Relaxed structures: amorphous La39Ta32Ti18Hf11 oxide

A learned potential made each cell by melting and quenching, and DFT then relaxed it at 0 K.

A cell of the glass, with its volume free (Hf4La13O67Ta11Ti6), relaxed in r2SCAN+rVV10:
101
Lattice="11.2102 0 0 0 11.2102 0 0 0 11.2102" pbc="T T T"
O 9.316 0.398 0.219
O 0.926 1.366 0.3
Hf 9.261 9.613 0.299
O 7.544 4.381 0.624
O 9.934 7.681 0.6
Ta 8.663 6 0.701
Ti 2.717 7.172 0.701
O 9.89 2.677 0.761
O 4.332 6.166 0.808
Ta 5.263 1.31 0.906
La 2.291 10.577 0.866
La 0.538 4.166 0.973
O 5.884 10.752 1.092
La 5.967 8.302 1.302
O 11.01 10.15 1.372
Ta 10.624 0.984 1.58
O 7.129 1.556 1.64
O 3.576 8.681 1.611
O 9.956 5.298 1.928
O 8.102 9.516 1.938
O 1.692 6.614 2.055
O 3.874 0.731 2.214
O 5.031 2.918 2.156
O 7.6 6.577 2.447
O 2.287 3.458 2.557
La 8.485 3.278 2.677
O 1.005 0.614 2.834
O 10.945 2.733 2.891
La 11.053 8.047 2.926
Hf 7.212 11.076 2.859
La 4.151 5.057 2.959
O 9.23 0.773 3.05
O 4.73 7.276 3.46
O 5.478 9.879 3.506
O 2.09 9.412 3.64
Ti 4.397 1.843 3.671
Ti 3.968 8.865 3.656
Ta 1.348 2.482 3.871
O 5.973 1.265 4.253
O 8.483 4.578 4.43
Ta 7.923 6.434 4.39
O 9.59 7.263 4.373
O 2.744 1.118 4.536
O 10.851 10.038 4.46
O 6.036 5.346 4.586
Ta 1.336 10.826 4.685
O 4.073 3.336 4.792
O 7.815 10.633 4.79
O 3.177 5.947 5.085
O 6.769 7.806 5.15
Hf 9.509 0.349 5.225
O 0.21 1.295 5.224
O 1.282 3.743 5.242
O 4.019 8.711 5.526
Hf 5.062 6.802 5.723
O 8.906 2.132 5.823
La 5.931 10.082 6.036
Ti 3.21 4.466 6.068
La 6.856 3.54 6.155
O 7.994 5.836 6.461
O 1.618 10.596 6.547
O 4.727 5.044 6.871
La 10.884 3.245 6.968
O 9.951 10.569 7.059
O 2.002 4.467 7.525
O 5.407 7.857 7.555
O 5.524 2.403 7.705
O 7.379 9.329 7.658
O 10.584 5.521 7.797
O 1.04 8.571 8.05
Ta 0.447 10.363 8.114
O 8.458 3.71 8.226
Ta 8.738 5.632 8.152
O 4.721 10.917 8.183
O 0.029 1.262 8.44
O 2.782 1.861 8.437
Ti 8.639 10.294 8.543
O 8.057 0.693 8.635
La 3.452 8.746 8.653
O 6.779 5.989 8.801
O 8.835 7.5 8.755
Ta 4.559 1.41 8.925
Ta 6.796 7.961 9.039
O 3.475 6.332 9.164
Ta 2.458 4.775 9.33
O 10.327 9.777 9.536
O 1.717 10.835 9.484
Ti 1.36 1.618 9.621
La 11.121 7.297 9.629
O 0.923 3.439 9.776
O 3.74 3.685 10.088
O 5.286 8.447 10.108
O 7.778 9.479 10.128
La 8.341 2.319 10.259
O 9.506 5.406 10.299
O 5.923 2.148 10.401
La 5.63 4.96 10.464
O 1.516 5.78 10.737
O 3.857 0.804 10.778
O 1.984 8.418 10.771
O 7.247 7.036 11.008

A cell of the glass, with its volume free (Hf4La13O67Ta11Ti6), relaxed in r2SCAN+rVV10:
101
Lattice="11.1756 0 0 0 11.1756 0 0 0 11.1756" pbc="T T T"
O 5.368 4.481 0.008
O 10.166 9.104 0.015
O 9.975 6.191 0.237
O 5.138 9.243 0.373
O 9.3 0.68 0.578
O 1.078 7.316 0.804
O 4.318 0.472 0.904
O 10.568 3.34 0.955
Hf 10.971 10.738 1.001
La 5.751 6.846 1.055
O 1.71 10.133 1.399
Ta 10.302 7.776 1.475
O 7.401 2.729 1.642
O 7.259 10.033 1.649
Ta 7.683 0.889 1.717
La 8.614 4.712 1.82
La 4.838 2.74 1.871
Ti 5.267 10.277 1.928
O 3.558 7.32 2.023
O 8.542 7.261 2.03
O 1.847 4.786 2.07
Ti 1.86 6.537 2.36
O 0.446 0.836 2.48
O 6.233 5.018 2.465
O 10.221 9.39 2.521
O 5.982 0.759 2.742
O 0.005 6.826 2.949
O 3.091 1.622 3.048
O 5.724 8.409 3.085
O 3.744 9.938 3.092
Ta 2.098 11.071 3.093
O 8.718 0.478 3.26
La 0.623 2.984 3.28
La 8.002 8.971 3.688
O 10.032 4.479 3.759
Ta 4.022 7.916 4.011
O 2.281 6.957 4.157
O 4.524 3.483 4.382
Hf 6.122 4.772 4.448
O 1.23 9.986 4.365
O 7.622 6.238 4.539
O 7.649 3.164 4.593
O 4.783 6.321 4.732
O 1.661 1.288 4.863
O 10.046 2.181 5.021
Hf 8.107 1.019 5.085
Ti 3.563 1.973 5.138
Ti 9.287 3.801 5.27
La 0.11 6.983 5.263
O 7.118 10.499 5.288
O 4.668 0.759 5.618
O 3.743 8.784 5.618
O 9.103 8.098 5.72
Hf 0.572 0.019 5.953
O 0.795 4.631 5.985
O 9.623 10.971 5.955
O 6.626 4.872 6.419
O 9.628 5.583 6.351
Ta 7.771 6.508 6.446
La 3.198 5.126 6.54
O 3.018 2.754 6.683
O 6.758 8.017 6.799
La 5.365 10.008 6.823
O 1.831 7.087 6.868
O 0.093 9.175 6.85
O 7.746 1.659 7.024
O 2.164 10.696 7.103
Ta 9.449 9.292 7.202
O 9.637 3.331 7.298
O 0.058 1.181 7.575
Ta 11.12 4.496 7.725
Ta 2.195 8.795 7.653
Ti 9.363 1.361 7.886
O 4.712 4.685 8.319
O 7.791 5.752 8.284
O 3.836 8.595 8.448
O 8.964 10.703 8.439
O 1.799 4.575 8.473
La 6.929 3.553 8.574
O 9.068 8.052 8.555
La 2.054 1.689 8.809
O 10.562 5.861 8.899
O 5.988 10.563 9.016
O 1.275 8.728 9.234
O 11.151 3.239 9.418
O 8.836 2.01 9.483
O 4.854 2.194 9.484
O 3.232 11.06 9.728
Ta 8.762 6.312 9.822
Ta 3.939 4.52 10.023
Ta 4.968 0.471 10.206
La 7.821 9.79 10.363
O 8.147 4.651 10.488
O 3.254 6.173 10.544
O 7.457 7.428 10.643
O 0.403 0.89 10.663
Ti 10.297 2.182 10.718
O 2.691 3.302 10.759
La 0.879 5.063 10.829
La 2.839 8.741 10.864
O 6.713 0.703 11.143

A cell of the glass, with its volume free (Hf3La13O65Ta11Ti6), relaxed in r2SCAN+rVV10:
98
Lattice="11.1897 0 0 0 11.1897 0 0 0 11.1897" pbc="T T T"
O 5.661 5.287 0.203
O 6.365 9.33 0.294
O 8.086 6.349 0.377
La 9.099 8.501 0.382
Ta 11.139 3.038 0.464
Ti 1.302 7.397 0.743
Ta 7.151 1.743 0.809
O 5.233 2.049 1.044
O 10.202 10.368 1.209
O 0.429 1.392 1.252
O 1.883 8.963 1.312
O 10.825 7.281 1.475
O 9.022 1.832 1.563
O 10.38 4.192 1.759
O 6.937 0.212 1.871
O 7.216 3.517 2.022
O 4.166 4.56 1.981
O 4.323 10.682 2.015
Ta 5.968 9.64 2.142
O 2.762 2.186 2.221
La 6.505 5.966 2.332
O 1.971 6.365 2.277
Ti 10.271 0.429 2.47
O 7.597 8.482 2.461
Ta 4.277 1.366 2.672
Ta 8.873 3.543 2.934
O 4.935 8.096 2.926
Ta 3.203 5.336 3.327
O 8.715 5.394 3.298
La 2.726 9.322 3.49
O 0.564 10.945 3.526
La 10.895 6.434 3.698
O 10.214 2.262 3.787
O 9.196 10.827 3.868
O 5.191 2.264 4.097
O 6.311 10.301 4.052
O 3.309 0.404 4.172
O 2.163 4.134 4.229
O 5.093 5.547 4.194
O 9.721 8.299 4.249
Hf 7.915 9.108 4.418
O 7.794 3.229 4.569
La 1.445 1.853 4.709
O 1.053 8.484 4.735
O 2.976 6.722 4.771
Hf 10.855 9.784 5.057
Ta 4.803 7.314 5.22
O 6.716 7.68 5.225
La 8.839 1.335 5.535
Ti 6.109 3.297 5.477
O 4.192 9.052 5.504
O 11.124 5.178 5.707
La 4.901 0.126 5.902
O 10.99 0.399 6.137
O 8.491 9.814 6.288
O 6.583 1.81 6.407
O 4.373 3.716 6.378
O 8.931 6.496 6.386
La 2.143 5.118 6.649
O 1.372 3.022 6.737
O 6.759 4.418 6.89
O 4.863 6.575 6.944
O 2.823 0.572 6.987
O 9.609 3.331 7.217
Ta 9.962 5.244 7.227
O 10.847 8.992 7.151
La 7.246 7.315 7.601
O 8.898 0.693 7.915
Ti 5.144 4.483 7.857
O 2.633 7.397 7.886
Ta 9.458 10.093 8.062
La 0.295 1.732 8.173
O 0.179 6.163 8.174
O 5.127 11.059 8.264
Hf 0.911 8.173 8.511
La 7.72 2.52 8.588
Ti 3.198 0.072 8.662
O 3.547 5.073 8.811
O 8.493 5.408 8.831
O 2.096 9.799 8.905
O 5.49 3.279 9.13
O 5.937 6.036 9.073
O 8.407 8.944 9.099
Ta 4.006 7.012 9.151
O 5.173 8.532 9.152
O 10.752 10.609 9.321
O 2.194 1.282 9.652
O 10.291 2.671 10.048
Ti 5.587 10.305 9.957
O 6.951 0.752 10.374
Ta 7.244 5.212 10.385
O 0.335 8.174 10.402
O 4.039 10.739 10.542
O 2.94 7.048 10.659
O 7.673 3.391 10.756
La 3.795 3.66 11.036
La 1.219 10.692 11.088
O 1.47 3.926 11.167

A cell of the glass, with its volume free (Hf4La14O66Ta10Ti6), relaxed in r2SCAN+rVV10:
100
Lattice="11.1989 0 0 0 11.1989 0 0 0 11.1989" pbc="T T T"
O 7.433 4.599 0.001
Ta 5.539 4.894 0.219
O 0.462 3.304 0.344
O 3.575 0.735 0.488
O 3.712 8.05 0.633
O 9.777 6.137 0.746
O 3.613 5.448 0.866
O 5.051 3.137 0.951
Hf 7.927 0.898 1.064
O 9.994 1.422 1.082
La 0.809 5.271 1.352
La 1.375 1.402 1.539
O 6.027 6.081 1.586
O 7.969 2.686 1.967
O 10.697 9.581 1.988
O 6.136 0.445 2.221
La 8.156 5.12 2.195
O 2.358 3.371 2.78
O 10.317 3.954 2.849
La 4.105 6.967 2.843
Ti 9.614 2.309 2.872
O 8.528 0.1 3.005
La 4.797 2.426 3.212
O 2.643 8.733 3.226
O 11.007 1.099 3.445
O 7.05 8.95 3.433
Ti 10.333 10.433 3.431
O 2.815 0.776 3.473
O 1.596 5.881 3.51
O 6.397 4.096 3.748
Ta 6.671 10.744 3.811
O 9.279 6.517 3.892
Ta 2.873 10.277 4.239
Ti 2.206 4.328 4.296
O 5.961 6.711 4.369
O 0.804 10.207 4.409
O 4.825 10.222 4.377
O 8.828 2.556 4.545
Hf 7.832 7.561 4.735
O 9.492 9.17 4.659
O 6.105 1.316 4.816
O 3.992 4.249 4.914
La 0.706 7.692 5.085
O 0.94 3.533 5.307
O 3.057 7.015 5.35
La 9.839 4.595 5.381
Ta 6.043 4.971 5.372
O 7.372 10.709 5.736
La 0.765 1.224 5.779
O 7.726 5.703 5.85
Hf 7.768 1.739 6.038
O 9.59 0.518 6.14
O 2.729 10.524 6.113
O 11.182 6.047 6.441
Ta 9.155 9.891 6.516
O 6.307 3.399 6.555
O 7.987 8.298 6.615
O 10.911 9.266 6.849
O 4.907 8.539 6.917
O 5.114 5.866 6.955
La 4.97 10.815 6.958
Ta 3.563 7.174 7.125
O 2.612 2.023 7.243
O 8.878 3.096 7.167
O 1.846 8.082 7.394
O 0.651 0.29 7.905
La 4.219 3.761 7.855
O 7.12 1.183 7.991
O 2.783 5.569 8.009
Ta 1.098 9.627 8.243
La 6.61 7.358 8.403
O 8.896 10.115 8.453
La 0.526 5.244 8.582
O 7.7 5.294 8.694
O 0.538 2.718 8.83
O 4.334 0.989 8.949
Hf 7.866 3.303 8.874
Ta 2.077 1.344 8.961
O 6.18 9.913 9.022
O 2.642 10.525 9.022
O 3.854 7.915 9.196
O 10.129 6.716 9.346
Ta 7.619 11.12 9.414
O 5.816 3.262 9.636
O 9.659 3.971 9.79
O 0.361 9.158 9.806
O 3.039 2.85 9.942
O 4.974 5.795 9.875
O 8.608 1.646 10.09
Ti 8.827 5.824 10.188
Ti 10.647 2.358 10.377
O 7.824 7.399 10.403
O 0.831 0.942 10.5
O 1.55 6.347 10.548
Ta 4.677 1.911 10.626
Ti 3.319 6.728 10.596
La 4.314 9.845 10.593
O 6.27 0.751 10.818
La 9.822 8.544 11.139
O 8.305 10.399 11.118

A cell of the glass, with its volume free (Hf4La13O67Ta11Ti6), relaxed in r2SCAN+rVV10:
101
Lattice="11.2582 0 0 0 11.2582 0 0 0 11.2582" pbc="T T T"
O 6.258 1.975 0.046
O 7.512 4.781 0.037
O 10.38 0.565 0.288
O 3.591 6.827 0.611
La 5.944 7.628 0.644
O 0.751 2.96 0.733
La 0.577 5.25 1.038
O 10.63 8.872 0.976
Ta 2.483 2.347 1.13
O 9.608 5.982 1.128
O 2.534 9.307 1.135
O 3.194 4.278 1.267
O 7.713 9.225 1.366
O 1.922 0.577 1.479
Ta 9.089 7.945 1.453
O 6.218 0.05 1.648
Hf 8.15 4.753 2.044
O 7.375 6.632 2.003
O 4.329 2.008 2.077
O 8.096 2.601 2.055
Ta 2.827 7.75 2.159
La 10.347 1.642 2.327
Ta 6.298 1.951 2.285
O 5.946 4.02 2.396
O 1.097 7.106 2.406
O 4.792 8.486 2.506
O 10.248 4.033 2.794
La 3.735 10.824 2.759
Hf 4.008 4.282 3.11
O 2.296 3.022 3.231
O 9.202 8.169 3.357
O 3.63 6.222 3.454
La 7.385 9.862 3.665
O 9.178 0.109 3.756
O 2.687 8.858 3.821
O 0.647 0.837 4.009
O 6.25 1.229 3.954
O 8.429 5.255 3.999
La 0.052 8.587 4.325
Ti 4.625 8.16 4.509
O 6.417 7.493 4.59
Ta 10.311 4.397 4.741
O 11.255 6.062 4.669
O 5.153 9.9 4.685
O 3.41 0.959 4.774
Ta 1.788 1.933 4.864
O 9.521 2.539 5.231
O 0.797 3.651 5.236
O 4.012 4.061 5.169
Ta 7.841 6.459 5.382
Ti 9.231 0.609 5.547
La 2.044 5.799 5.915
O 7.667 11.082 5.949
O 3.8 7.682 6.029
O 10.534 10.53 5.978
La 5.355 0.596 6.181
O 8.711 7.886 6.152
O 1.169 8.157 6.154
O 9.313 5.106 6.256
O 6.494 2.734 6.367
O 6.658 5.5 6.469
O 1.393 1.439 6.733
Ta 5.05 3.886 6.809
Hf 2.564 8.65 7.438
O 4.178 10.045 7.361
O 3.966 2.555 7.505
O 4.418 5.584 7.515
Hf 0.206 0.015 7.593
La 8.428 3.427 7.59
O 9.606 1.167 7.651
O 0.833 4.714 7.772
O 2.156 6.843 8.225
Ti 6.074 6.033 8.391
O 10.59 7.321 8.37
O 6.346 8.223 8.388
La 8.835 8.648 8.394
O 1.573 10.082 8.42
O 6.117 4.106 8.624
La 1.93 2.881 8.749
O 7.978 5.9 8.738
Ti 0.413 6.104 8.936
Ta 5.109 9.519 8.91
O 5.789 0.123 9.025
O 10.293 10.332 9.095
O 0.395 1.239 9.348
O 3.628 8.46 9.388
Ta 9.734 0.982 9.801
O 8.932 2.632 9.797
O 2.947 4.803 9.853
O 5.224 6.266 9.979
Ti 3.061 6.573 10.006
O 10.524 5.1 10.097
O 8.145 11.084 10.294
Ti 8.786 5.747 10.403
O 1.287 6.826 10.561
O 3.275 2.185 10.689
O 8.444 7.558 10.708
La 5.071 3.952 10.805
Ta 6.457 0.161 10.896
O 5.377 9.78 10.88
La 0.866 10.146 10.979

A cell of the glass, with its volume free (Hf3La13O65Ta11Ti6), relaxed in r2SCAN+rVV10:
98
Lattice="11.0944 0 0 0 11.0944 0 0 0 11.0944" pbc="T T T"
O 8.806 4.274 0.015
O 3.892 10.342 0.116
La 7.233 2.306 0.161
Ti 1.711 5.834 0.204
O 0.423 0.904 0.287
O 10.454 6.649 0.303
Ta 9.879 0.174 0.594
O 5.04 3.362 0.556
La 5.231 6.196 0.599
O 6.836 11.008 0.718
Ta 8.728 5.866 1.081
O 1.537 9.325 1.056
O 3.11 7.326 1.211
O 5.793 8.571 1.228
Ti 10.365 8.282 1.286
La 11.068 3.317 1.404
O 9.076 1.627 1.46
O 2.572 2.818 1.583
Ta 5.384 10.351 1.784
O 1.473 5.296 1.881
La 2.164 0.407 2.02
O 4.471 1.011 1.997
O 8.868 7.704 2.037
O 7.077 5.545 2.079
O 10.11 10.103 2.147
Ti 4.824 2.806 2.491
O 9.615 4.857 2.514
O 0.37 7.645 2.688
O 6.526 2.524 2.799
O 4.69 4.89 2.804
Ta 2.147 8.317 2.831
O 3.714 9.616 2.762
O 0.384 1.495 2.935
O 6.178 10.424 3.486
Ta 6.251 5.435 3.867
O 3.136 7.216 3.988
O 1.464 9.584 4.075
O 4.016 2.807 4.193
La 2.51 4.91 4.229
O 6.477 7.217 4.179
La 10.074 8.892 4.313
O 0.453 3.73 4.38
La 7.664 0.905 4.526
O 9.355 2.452 4.594
Hf 9.604 4.541 4.601
O 10.111 6.513 4.741
La 4.892 8.77 4.729
Ta 0.1 1.76 4.779
O 7.568 4.5 4.77
O 10.426 0.034 5.108
O 2.04 1.27 5.167
O 4.958 5.364 5.45
O 7.933 9.492 5.454
O 5.814 1.176 6.036
Hf 3.811 2.032 6.038
O 1.309 5.804 6.208
Ti 10.807 6.5 6.481
O 3.349 8.953 6.502
La 1.48 10.43 6.53
O 9.983 4.598 6.616
O 11.01 8.409 6.61
O 3.011 3.782 6.702
O 8.507 6.778 6.794
O 0.069 1.926 6.87
Ta 7.611 8.337 6.874
O 5.75 7.928 6.957
O 8.28 1.087 7.166
Ta 4.698 5.023 7.257
O 3.334 0.657 7.458
O 5.173 3.082 7.462
Ta 6.536 1.768 7.84
La 0.918 4.04 7.948
O 3.602 6.424 7.887
Ta 4.135 8.325 8.131
O 6.211 5.415 8.2
Ta 9.898 1.259 8.276
O 10.72 6.245 8.421
O 8.362 8.995 8.426
O 11.02 10.839 8.405
O 5.318 9.797 8.629
La 8.574 5.101 8.7
O 7.481 3.016 8.83
O 2.689 9.496 9.005
O 10.261 2.892 9.082
La 10.896 8.474 9.051
Hf 3.911 0.157 9.337
O 5.81 1.034 9.384
O 3.12 1.924 9.943
O 8.929 0.673 9.988
O 4.452 7.807 10.039
O 1.625 7.442 10.204
La 7.117 9.112 10.404
O 1.21 4.18 10.559
O 3.406 5.178 10.698
O 7.594 6.686 10.729
Ti 2.888 8.609 10.937
O 9.678 9.355 10.89
Ti 3.199 3.317 11.074
